Relaxed structures: ZrSeS on Mo0.25W0.75S2

In the stack, the two sheets are strained by up to about 3% to share a cell.

The stack (Mo4S45Se13W12Zr13), relaxed in r2SCAN+rVV10:
87
Lattice="13.0889 0 0 -6.5445 11.3353 0 0 0 23.4647" pbc="T T F"
S 0.001 1.895 7.028
S 3.273 1.889 7.034
S 6.544 1.895 7.032
S 9.816 1.89 7.032
S -1.631 4.721 7.03
S 1.632 4.721 7.031
S 4.913 4.72 7.032
S 8.176 4.721 7.032
S -3.272 7.562 7.032
S 0 7.557 7.035
S 3.272 7.562 7.031
S 6.544 7.556 7.034
S -4.903 10.387 7.029
S -1.641 10.388 7.032
S 1.64 10.388 7.031
S 4.903 10.388 7.028
Mo 6.543 0.001 8.563
W -1.628 2.839 8.559
W 1.631 2.837 8.56
W 4.915 2.838 8.563
W 8.173 2.839 8.562
Mo -3.271 5.668 8.563
W 0.002 5.66 8.563
Mo 3.273 5.668 8.563
W 6.544 5.659 8.563
W -4.902 8.504 8.562
W -1.643 8.505 8.564
W 1.642 8.507 8.563
W 4.9 8.506 8.561
Mo -6.545 11.334 8.557
W -3.273 11.326 8.562
W 3.271 11.329 8.559
S 0.002 1.893 10.082
S 3.272 1.885 10.089
S 6.545 1.896 10.095
S 9.82 1.893 10.082
S -1.626 4.72 10.091
S 1.633 4.718 10.093
S 4.913 4.72 10.097
S 8.178 4.721 10.095
S -3.272 7.561 10.097
S 0.001 7.558 10.094
S 3.27 7.565 10.094
S 6.541 7.557 10.09
S -4.907 10.384 10.089
S -1.643 10.386 10.097
S 1.64 10.392 10.093
S 4.9 10.39 10.085
S 5.849 0.46 13.408
S 9.369 1.328 13.415
S -0.196 2.207 13.419
S 3.331 3.08 13.411
S 6.854 3.948 13.409
S -2.714 4.82 13.412
S 0.811 5.694 13.409
S 4.34 6.563 13.408
S 7.865 7.436 13.409
S -1.702 8.309 13.406
S 1.821 9.175 13.41
S 5.347 10.049 13.418
S -4.218 10.928 13.414
Zr 0.31 0.17 14.849
Zr 3.835 1.042 14.848
Zr 7.357 1.915 14.847
Zr 10.881 2.786 14.848
Zr 1.317 3.659 14.848
Zr 4.841 4.53 14.848
Zr 8.364 5.402 14.847
Zr -1.201 6.274 14.846
Zr 2.323 7.145 14.846
Zr 5.847 8.016 14.847
Zr -3.717 8.889 14.846
Zr -0.194 9.761 14.846
Zr 3.33 10.633 14.848
Se 11.385 0.751 16.51
Se 1.821 1.624 16.509
Se 5.345 2.495 16.509
Se 8.868 3.368 16.509
Se -0.698 4.24 16.509
Se 2.827 5.111 16.509
Se 6.352 5.983 16.509
Se -3.214 6.856 16.509
Se 0.309 7.727 16.509
Se 3.833 8.597 16.509
Se 7.359 9.47 16.509
Se -2.206 10.342 16.509
Se 1.316 11.214 16.509
